Relaxed surfaces of HoInTe2 (R-3m)

Miller indices refer to the conventional cell with roughly a = 4.4 Å, c = 24.3 Å. A slab's termination, or an adsorbate's site, needn't be the most stable one. Unless it was free, the lattice is the bulk crystal's, which may come from another functional.

A (0001) slab (2 Ho, 2 In and 4 Te atoms), relaxed in RPBE:
8
Lattice="4.4758 0 0 0 7.7523 0 0 0 23.6041" pbc="T T F"
In 0 0.125 8.12
Te 2.238 6.446 10.016
Te 0 2.612 10.064
Ho 2.238 1.292 11.802
Ho 0 5.168 11.802
Te 0 7.724 13.54
Te 2.238 3.891 13.588
In 0 2.459 15.484

A (0001) slab with C added as an adsorbate (1 C, 4 Ho, 4 In and 8 Te atoms), relaxed in RPBE with the first 10 atoms held:
17
Lattice="4.4758 7.7523 0 -4.4758 7.7523 0 0 0 23.6041" pbc="T T F"
In 0 0.125 6.87
In 0 7.877 6.87
Te 0 2.612 8.814
Te -2.238 6.446 8.766
Te 2.238 6.446 8.766
Te 0 10.365 8.814
Ho 0 5.168 10.552
Ho -2.238 9.044 10.552
Ho 2.238 9.044 10.552
Ho 0 12.921 10.552
C -2.819 6.792 11.027
Te 0.129 7.726 12.339
Te 4.416 7.714 12.264
Te -2.181 3.82 12.383
Te 2.207 3.901 12.369
In 0.066 2.57 14.23
In 0.026 10.174 14.256

A (0001) slab with C added as an adsorbate (1 C, 4 Ho, 4 In and 8 Te atoms), relaxed in RPBE with the first 10 atoms held:
17
Lattice="4.4758 7.7523 0 -4.4758 7.7523 0 0 0 23.6041" pbc="T T F"
In 0 0.125 6.87
In 0 7.877 6.87
Te 0 2.612 8.814
Te -2.238 6.446 8.766
Te 2.238 6.446 8.766
Te 0 10.365 8.814
Ho 0 5.168 10.552
Ho -2.238 9.044 10.552
Ho 2.238 9.044 10.552
Ho 0 12.921 10.552
Te -2.16 3.949 12.273
Te 4.274 7.62 12.284
Te 0.07 8.007 12.546
Te -1.994 11.611 12.529
C -1.796 9.34 12.802
In 0.332 10.578 14.557
In -2.847 8.491 14.753

A (0001) slab with C added as an adsorbate (1 C, 4 Ho, 4 In and 8 Te atoms, net moment 1.5 μB), relaxed in RPBE with the first 10 atoms held:
17
Lattice="4.4758 7.7523 0 -4.4758 7.7523 0 0 0 23.6041" pbc="T T F"
In 0 0.125 6.87
In 0 7.877 6.87
Te 0 2.612 8.814
Te -2.238 6.446 8.766
Te 2.238 6.446 8.766
Te 0 10.365 8.814
Ho 0 5.168 10.552
Ho -2.238 9.044 10.552
Ho 2.238 9.044 10.552
Ho 0 12.921 10.552
Te 0.037 7.664 12.247
Te -0.038 15.415 12.247
Te 2.238 11.591 12.348
C -2.24 10.473 12.506
Te 2.238 4.831 12.684
In 0.335 2.29 14.095
In -0.343 10.038 14.099

A (0001) slab with C added as an adsorbate (1 C, 4 Ho, 4 In and 8 Te atoms), relaxed in RPBE with the first 10 atoms held:
17
Lattice="4.4758 7.7523 0 -4.4758 7.7523 0 0 0 23.6041" pbc="T T F"
In 0 0.125 6.87
In 0 7.877 6.87
Te 0 2.612 8.814
Te -2.238 6.446 8.766
Te 2.238 6.446 8.766
Te 0 10.365 8.814
Ho 0 5.168 10.552
Ho -2.238 9.044 10.552
Ho 2.238 9.044 10.552
Ho 0 12.921 10.552
C 1.834 3.671 11.292
Te -0.006 7.739 12.278
Te -2.233 3.883 12.548
Te 4.414 7.777 12.58
In 0.417 2.808 12.747
Te -1.465 12.139 13.184
In 0.365 9.861 14.585

A (0001) slab (4 Ho, 4 In and 8 Te atoms), relaxed in RPBE with the first 10 atoms held:
16
Lattice="4.4758 7.7523 0 -4.4758 7.7523 0 0 0 23.6041" pbc="T T F"
In 0 0.125 6.87
In 0 7.877 6.87
Te 0 2.612 8.814
Te -2.238 6.446 8.766
Te 2.238 6.446 8.766
Te 0 10.365 8.814
Ho 0 5.168 10.552
Ho -2.238 9.044 10.552
Ho 2.238 9.044 10.552
Ho 0 12.921 10.552
Te 2.198 3.924 12.257
Te -4.418 7.703 12.282
Te 0.033 7.765 12.378
Te 2.224 11.607 12.352
In -0.259 10.533 14.252
In 2.576 8.756 14.386

A (10-14) slab (5 Ho, 5 In and 10 Te atoms), relaxed in r2SCAN+rVV10:
20
Lattice="4.3468 0 0 0 9.4663 0 0 0 28.3659" pbc="T T F"
Te 0 5.296 7.712
In 2.173 2.693 7.754
Te 0 0.035 7.86
Ho 2.173 7.366 8.065
Ho 0 0.109 10.931
In 0 4.852 10.906
Te 2.173 7.383 10.976
Te 2.173 2.255 11.058
Te 0 9.328 13.98
Ho 2.173 1.996 14.183
In 2.173 6.729 14.183
Te 0 4.13 14.386
Te 2.173 1.737 17.308
Ho 0 3.883 17.435
Te 2.173 6.075 17.39
In 0 8.606 17.46
Ho 2.173 6.092 20.301
Te 0 3.957 20.506
In 2.173 1.299 20.612
Te 0 8.162 20.654

A (0001) slab (4 Ho, 4 In and 8 Te atoms), relaxed in r2SCAN+rVV10:
16
Lattice="4.3468 0 0 0 7.5288 0 0 0 31.3923" pbc="T T F"
In 0 0.073 8.037
Te 0 2.526 9.927
Te 2.173 6.26 9.909
Ho 2.173 1.266 11.649
Ho 0 4.998 11.702
Te 0 7.516 13.431
Te 2.173 3.768 13.452
In 0 2.493 15.738
In 2.173 6.29 15.654
Te 0 5.016 17.941
Te 2.173 1.267 17.961
Ho 2.173 3.786 19.69
Ho 0 7.518 19.743
Te 0 2.523 21.484
Te 2.173 6.258 21.465
In 2.173 1.182 23.356

A (01-12) slab (4 Ho, 4 In and 8 Te atoms), relaxed in r2SCAN+rVV10:
16
Lattice="4.3468 0 0 0 8.4093 0 0 0 29.5657" pbc="T T F"
Te 0 6.427 7.663
In 0 3.726 8.998
Ho 2.173 7.198 9.526
Te 0 0.233 11.179
Te 2.173 4.77 11.235
In 2.173 1.857 12.982
Ho 0 6.185 12.996
Te 2.173 7.435 14.709
Te 0 3.766 14.857
In 0 0.935 16.584
Ho 2.173 5.017 16.57
Te 0 6.432 18.33
Te 2.173 2.56 18.387
Ho 0 4.004 20.04
In 2.173 7.476 20.567
Te 2.173 4.775 21.903

A (10-17) slab (12 Ho, 12 In and 24 Te atoms), relaxed in r2SCAN+rVV10:
48
Lattice="8.6936 0 0 -2.1734 11.8984 0 0 0 30.5759" pbc="T T F"
In 0 7.769 7.931
Te 2.163 5.561 8.496
Te 6.534 5.554 8.493
Ho 4.344 3.544 9.209
Ho 0.005 3.554 9.234
Te 2.185 1.455 9.372
Te 6.511 1.453 9.385
In 2.194 10.957 10.137
In 6.496 10.932 10.196
Te -0.001 8.451 11.037
Te 4.347 8.457 11.017
Ho 2.192 6.387 11.472
Ho 6.502 6.385 11.468
Te 4.347 4.247 12.035
Te 0.001 4.267 12.057
In 2.168 1.78 12.639
In 6.527 1.784 12.657
Te 2.166 11.226 13.518
Te 6.528 11.226 13.534
Ho 4.35 9.105 13.995
Ho -0.003 9.105 14.055
Te 2.175 7.001 14.464
Te 6.52 6.999 14.465
In 4.342 4.549 15.288
In 0.005 4.57 15.288
Te 2.172 2.118 16.111
Te 6.52 2.121 16.111
Ho 4.349 0.014 16.521
Ho 8.69 0.015 16.581
Te 4.339 9.792 17.042
Te 0.007 9.791 17.058
In 2.179 7.34 17.936
In 6.513 7.335 17.919
Te 0 4.873 18.541
Te 4.346 4.852 18.519
Ho 2.155 2.733 19.104
Ho 6.538 2.735 19.108
Te 4.347 0.668 19.539
Te -0.001 0.662 19.559
In -0.02 10.061 20.439
In 4.371 10.085 20.38
Te 2.162 7.665 21.204
Te 6.53 7.667 21.191
Ho 4.342 5.565 21.342
Ho 0.002 5.575 21.367
Te 2.184 3.559 22.08
Te 6.507 3.565 22.083
In 4.347 1.351 22.645

A (20-25) slab (14 Ho, 14 In and 28 Te atoms), relaxed in r2SCAN+rVV10:
56
Lattice="8.6936 0 0 -2.1734 17.2348 0 0 0 27.6114" pbc="T T F"
In -0.001 11.65 7.495
Te 2.157 13.832 7.917
Te 6.533 13.83 7.92
Ho -0.002 15.72 8.805
Ho 4.345 15.724 8.799
Te -0.014 0.616 9.057
Te 4.357 0.616 9.06
In 2.171 3.241 9.397
In 6.52 3.206 9.407
Te 0 5.857 9.727
Te 4.344 5.856 9.714
Ho 2.179 7.78 10.542
Ho 6.514 7.78 10.54
Te -0.002 9.939 10.739
Te 4.347 9.911 10.799
In 2.211 12.595 10.924
In 6.481 12.594 10.926
Te 4.347 15.079 11.647
Te 0 15.069 11.659
Ho -2.169 17.231 12.059
Ho 2.168 17.229 12.059
Te 2.174 2.099 12.534
Te 6.521 2.093 12.541
In -0.002 4.744 12.75
In 4.35 4.744 12.752
Te 2.165 7.17 13.416
Te 6.528 7.171 13.414
Ho 0.001 9.316 13.807
Ho 4.346 9.29 13.804
Te 2.182 11.435 14.195
Te 6.512 11.434 14.197
In -0.003 13.861 14.859
In 4.348 13.862 14.861
Te 2.173 16.506 15.078
Te 6.52 16.512 15.07
Ho 2.179 1.376 15.552
Ho 6.516 1.375 15.553
Te 0 3.527 15.965
Te 4.347 3.536 15.952
In 2.136 6.01 16.688
In 6.559 6.012 16.685
Te 0 8.694 16.813
Te 4.348 8.666 16.873
Ho 2.168 10.825 17.069
Ho 6.527 10.825 17.071
Te 0.003 12.75 17.897
Te 4.346 12.749 17.884
In 2.176 15.364 18.214
In 6.52 15.399 18.205
Te 2.163 0.754 18.552
Te 6.534 0.755 18.554
Ho 0.002 2.881 18.812
Ho 4.349 2.885 18.806
Te 2.19 4.774 19.695
Te 6.507 4.775 19.692
In 4.347 6.956 20.116

A (10-11) slab (8 Ho, 8 In and 16 Te atoms), relaxed in r2SCAN+rVV10:
32
Lattice="8.4093 0 0 2.2468 8.3982 0 0 0 30.217" pbc="T T F"
In 5.791 5.211 7.601
Te 7.187 2.592 8.519
Te 8.312 6.761 8.528
Ho 8.28 0.044 9.712
Ho 9.389 4.23 9.721
Te 2.389 1.599 10.423
Te 3.553 5.811 10.388
In 5.382 3.02 11.209
In 6.514 7.296 11.213
Te 7.097 0.345 12.359
Te 8.208 4.559 12.375
Ho 1.185 1.938 13.249
Ho 2.313 6.125 13.259
Te 3.571 3.544 14.237
Te 4.686 7.745 14.246
In 5.327 0.821 15.109
In 6.453 5.027 15.108
Te 8.208 2.303 15.98
Te 9.341 6.501 15.971
Ho 2.185 3.91 16.968
Ho 3.304 8.121 16.958
Te 3.571 1.289 17.842
Te 4.682 5.503 17.858
In 6.397 2.827 19.008
In 7.512 6.95 19.004
Te 8.227 0.037 19.829
Te 9.391 4.248 19.794
Ho 2.391 1.618 20.496
Ho 3.499 5.804 20.505
Te 4.593 3.256 21.698
Te 5.714 7.485 21.689
In 5.989 0.637 22.616

A (21-34) slab (8 Ho, 8 In and 16 Te atoms), relaxed in r2SCAN+rVV10:
32
Lattice="8.4093 0 0 2.2468 11.2789 0 0 0 25.1451" pbc="T T F"
Te 8.353 9.996 7.537
In 4.381 1.617 7.638
Te 2.244 4.685 7.683
Ho 9.619 7.391 8.143
Te 7.03 2.694 8.989
In 4.914 5.627 9.013
Te 3.582 8.588 9.282
Ho 10.449 11.248 9.297
In 6.643 9.596 10.265
Te 2.396 1.195 10.39
Ho 1.078 3.948 10.376
Te 8.186 6.743 10.576
In 5.485 2.325 11.758
Te 3.515 5.13 11.925
Te 9.287 10.68 11.932
Ho 2.231 7.891 11.984
Ho 1.139 0.652 13.161
Te 8.265 3.412 13.22
Te 4.739 9.141 13.213
In 6.295 6.218 13.387
Te 3.594 1.8 14.569
Ho 2.293 4.595 14.769
Te 9.384 7.348 14.755
In 7.384 10.225 14.88
Ho 3.578 8.573 15.848
Te 10.444 11.233 15.863
In 6.865 2.915 16.132
Te 4.75 5.848 16.156
Ho 2.161 1.151 17.002
Te 1.126 3.858 17.462
In 7.398 6.925 17.507
Te 5.674 9.825 17.608

A (1 0 -1 10) slab (7 Ho, 7 In and 14 Te atoms), relaxed in r2SCAN+rVV10:
28
Lattice="4.3468 0 0 0 14.8954 0 0 0 29.1271" pbc="T T F"
Te 0 9.421 7.716
Ho 2.173 7.634 8.747
In 0 0.118 8.835
Te 0 5.536 9.355
Te 2.173 12.868 9.692
In 2.173 3.357 10.318
Ho 0 10.788 10.392
Te 2.173 8.861 11.404
Te 0 0.99 11.816
In 0 6.508 12.449
Ho 2.173 13.885 12.624
Te 0 11.874 13.294
Te 2.173 4.193 13.636
Ho 0 2.211 14.564
In 2.173 9.658 14.564
Te 2.173 0.228 15.491
Te 0 7.442 15.833
Ho 2.173 5.432 16.503
In 0 12.809 16.678
Te 0 3.431 17.311
Te 2.173 10.456 17.723
Ho 0 8.529 18.735
In 2.173 1.064 18.809
Te 2.173 6.449 19.435
Te 0 13.781 19.772
In 0 4.303 20.292
Ho 2.173 11.682 20.38
Te 0 9.896 21.411
